Relaxed structures from a DFT study of a free-standing (100) film of 8 cation layers cut from tetragonal (P42/nmc) ZrO2; indexed on a 3.6 × 3.6 × 5.2 Å cell, with 3 HF taken up on each face per 37 Å² cell

They can include metastable forms, forms that only their symmetry keeps from distorting, and reference structures, such as a clean host or a free molecule. Many lattices were held, and may come from another functional. Learned potentials proposed many of the starting structures, and made any amorphous part.

A film (6 F, 6 H, 32 O and 16 Zr atoms), relaxed in r2SCAN+rVV10:
60
Lattice="5.2038 0 0 0 7.1895 0 0 0 31" pbc="T T F"
H 1.369 6.47 6.997
O 1.021 7.138 7.601
F 2.532 3.718 7.687
H 0.052 6.981 7.663
F 3.616 7.038 7.834
H 4.576 1.965 8.568
Zr 2.471 0.117 9.435
O 4.045 1.974 9.374
F 4.245 5.068 9.483
O 1.451 1.831 9.633
Zr 2.492 3.64 9.627
O 1.648 5.488 9.754
O 3.656 0.015 11.135
Zr 5.188 1.844 11.265
O 1.026 3.626 11.319
Zr 0.042 5.442 11.302
O 1.015 0.051 11.431
O 3.658 3.54 11.365
Zr 2.606 0.023 13.047
O 4.149 1.736 13.092
O 1.56 1.848 13.072
Zr 2.616 3.603 13.136
O 1.572 5.377 13.099
O 4.177 5.477 13.076
O 1.066 0.038 14.786
O 3.664 0.033 14.885
Zr 5.188 1.767 14.86
O 1.045 3.537 14.923
O 3.671 3.642 14.908
Zr 0.06 5.405 14.89
O 1.724 5.407 16.417
O 1.572 1.672 16.742
O 4.145 1.831 16.728
Zr 2.52 3.547 16.677
O 4.322 5.566 16.725
Zr 2.718 7.121 16.679
O 0.762 3.586 18.111
Zr 0.135 1.647 18.393
O 3.307 3.977 18.537
O 1.123 6.97 18.518
O 3.728 0.047 18.621
Zr 5.029 5.27 18.631
O 1.729 1.749 20.061
O 4.448 2.303 20.178
Zr 2.435 6.938 20.216
O 1.399 5.096 20.285
Zr 2.758 3.474 20.485
O 4.009 5.409 20.591
O 0.859 7.071 21.674
F 3.425 0.662 21.859
Zr 0.153 1.724 21.925
O 1.34 3.348 22.117
Zr 0.301 5.14 22.168
O 3.952 3.513 22.409
H 3.35 3.473 23.164
F 1.73 5.49 23.557
H 3.253 5.907 23.746
O 4.241 5.984 23.766
F 5.052 1.34 23.859
H 4.478 6.911 24.003

A film (6 F, 6 H, 32 O and 16 Zr atoms), relaxed in r2SCAN+rVV10:
60
Lattice="5.2038 0 0 0 7.1895 0 0 0 30.6" pbc="T T F"
H 1.415 5.997 6.977
O 1.208 6.883 7.317
H 0.236 7.021 7.294
F 2.308 4.112 7.377
F 3.789 6.914 7.606
H 4.49 5.32 8.237
O 1.331 1.869 9.046
Zr 2.521 0.282 9.082
O 4.424 4.81 9.054
O 3.85 1.888 9.196
Zr 2.587 3.524 9.231
F 1.797 5.49 9.484
Zr 5.161 1.865 10.768
O 3.64 7.024 10.785
O 1.025 0.086 10.909
O 1.109 3.586 10.884
O 3.715 3.69 11.047
Zr 5.179 5.413 10.995
O 4.141 1.721 12.628
Zr 2.598 0.014 12.667
O 1.559 1.829 12.735
O 1.538 5.372 12.661
Zr 2.598 3.587 12.756
O 4.162 5.5 12.776
O 1.036 0.014 14.398
Zr 5.166 1.753 14.423
O 3.628 0.104 14.505
O 1.039 3.536 14.544
O 3.666 3.597 14.521
Zr 0.072 5.386 14.544
O 1.758 5.399 16.025
Zr 2.523 3.524 16.296
O 4.339 5.586 16.348
Zr 2.722 7.129 16.314
O 1.57 1.664 16.361
O 4.15 1.834 16.356
O 0.768 3.589 17.728
Zr 0.136 1.645 18.006
O 1.132 6.965 18.135
O 3.311 3.984 18.155
O 3.737 0.045 18.251
Zr 5.032 5.267 18.263
O 1.733 1.747 19.684
O 4.454 2.31 19.795
Zr 2.437 6.936 19.839
O 1.398 5.094 19.907
Zr 2.762 3.472 20.103
O 4.009 5.408 20.218
O 0.864 7.069 21.299
F 3.432 0.663 21.477
Zr 0.159 1.724 21.541
O 1.346 3.348 21.739
Zr 0.304 5.138 21.794
O 3.957 3.511 22.03
H 3.355 3.466 22.785
F 1.726 5.487 23.189
H 3.252 5.908 23.371
O 4.24 5.986 23.389
F 5.059 1.342 23.475
H 4.477 6.914 23.623

A film (6 F, 6 H, 32 O and 16 Zr atoms), relaxed in r2SCAN+rVV10:
60
Lattice="5.2038 0 0 0 7.1895 0 0 0 30.9" pbc="T T F"
H 1.415 2.364 6.98
F 2.32 0.552 7.349
O 1.196 3.254 7.307
H 0.224 3.388 7.273
F 3.779 3.285 7.594
H 4.504 1.71 8.207
O 4.465 1.185 9.016
O 1.326 5.484 8.979
Zr 2.499 3.882 9.053
O 3.842 5.473 9.142
Zr 2.596 7.113 9.193
F 1.825 1.88 9.488
O 3.678 3.432 10.74
Zr 5.138 5.443 10.715
O 1.057 3.708 10.835
Zr 0.008 1.82 10.947
O 1.123 7.143 10.885
O 3.726 0.084 11.006
O 1.557 1.825 12.554
Zr 2.675 3.61 12.643
O 4.218 5.272 12.595
Zr 2.565 0.005 12.698
O 4.171 1.903 12.727
O 1.629 5.377 12.8
O 1.04 0.055 14.401
Zr 0.056 5.366 14.433
O 3.671 7.188 14.44
Zr 5.177 1.79 14.509
O 1.06 3.507 14.489
O 3.654 3.661 14.52
O 1.68 5.396 16.033
O 1.558 1.669 16.327
O 4.118 1.806 16.317
Zr 2.51 3.543 16.259
O 4.304 5.57 16.292
Zr 2.693 7.102 16.259
O 0.758 3.562 17.705
Zr 0.101 1.641 17.995
O 3.314 3.96 18.11
O 1.105 6.998 18.112
O 3.7 0.026 18.201
Zr 5.034 5.266 18.18
O 1.693 1.738 19.747
O 4.419 2.279 19.748
O 1.385 5.106 19.819
Zr 2.426 6.922 19.815
Zr 2.732 3.48 20.061
O 3.993 5.381 20.165
O 0.91 7.031 21.32
F 3.516 0.583 21.444
Zr 0.192 1.728 21.515
O 1.313 3.465 21.731
Zr 0.174 5.168 21.75
O 3.917 3.372 21.94
H 3.363 3.388 22.73
F 4.029 5.695 23.134
F 0.172 1.408 23.453
H 2.414 5.757 23.494
O 1.436 5.674 23.596
H 1.118 6.532 23.92

A film (6 F, 6 H, 32 O and 16 Zr atoms), relaxed in r2SCAN+rVV10:
60
Lattice="5.2038 0 0 0 7.1895 0 0 0 30.5" pbc="T T F"
H 3.321 5.687 7.017
F 2.746 4.076 7.167
O 3.559 6.617 7.245
H 4.546 6.696 7.263
F 0.867 7.12 7.457
H 4.452 1.956 7.857
O 3.846 1.908 8.609
Zr 2.297 0.284 8.84
O 1.25 2.075 8.899
Zr 2.444 3.69 9.102
F 4.372 4.744 9.166
O 1.737 5.537 9.34
O 3.806 0.009 10.41
Zr 5.043 1.943 10.545
O 1.216 0.33 10.719
Zr 0.168 5.685 10.788
O 3.342 3.087 10.854
O 0.865 3.677 10.961
Zr 2.786 0.153 12.377
O 4.03 5.369 12.369
O 4.521 1.394 12.491
O 1.432 5.669 12.5
Zr 2.426 3.786 12.626
O 1.847 1.821 12.907
O 0.987 3.77 14.197
O 3.645 3.61 14.287
Zr 5.017 5.462 14.286
O 3.442 7.012 14.312
Zr 0.144 1.863 14.361
O 0.827 7.127 14.669
O 1.773 1.863 15.833
Zr 2.457 7.127 16.139
O 4.361 1.976 16.187
Zr 2.788 3.527 16.213
O 4.162 5.378 16.211
O 1.617 5.22 16.306
O 0.755 7.169 17.594
Zr 0.175 5.204 17.874
O 3.286 0.405 18.009
O 1.169 3.321 18
Zr 5.02 1.648 18.122
O 3.775 3.62 18.13
O 1.737 5.313 19.54
O 4.463 5.902 19.647
Zr 2.435 3.305 19.712
O 1.387 1.47 19.781
Zr 2.763 7.047 19.955
O 4 1.791 20.089
O 0.865 3.452 21.16
F 3.434 4.246 21.334
Zr 0.159 5.3 21.398
O 1.352 6.915 21.601
Zr 0.305 1.516 21.66
O 3.96 7.082 21.891
H 3.354 7.034 22.642
F 1.734 1.87 23.043
H 3.259 2.294 23.236
O 4.246 2.374 23.254
F 5.062 4.915 23.334
H 4.484 3.302 23.483
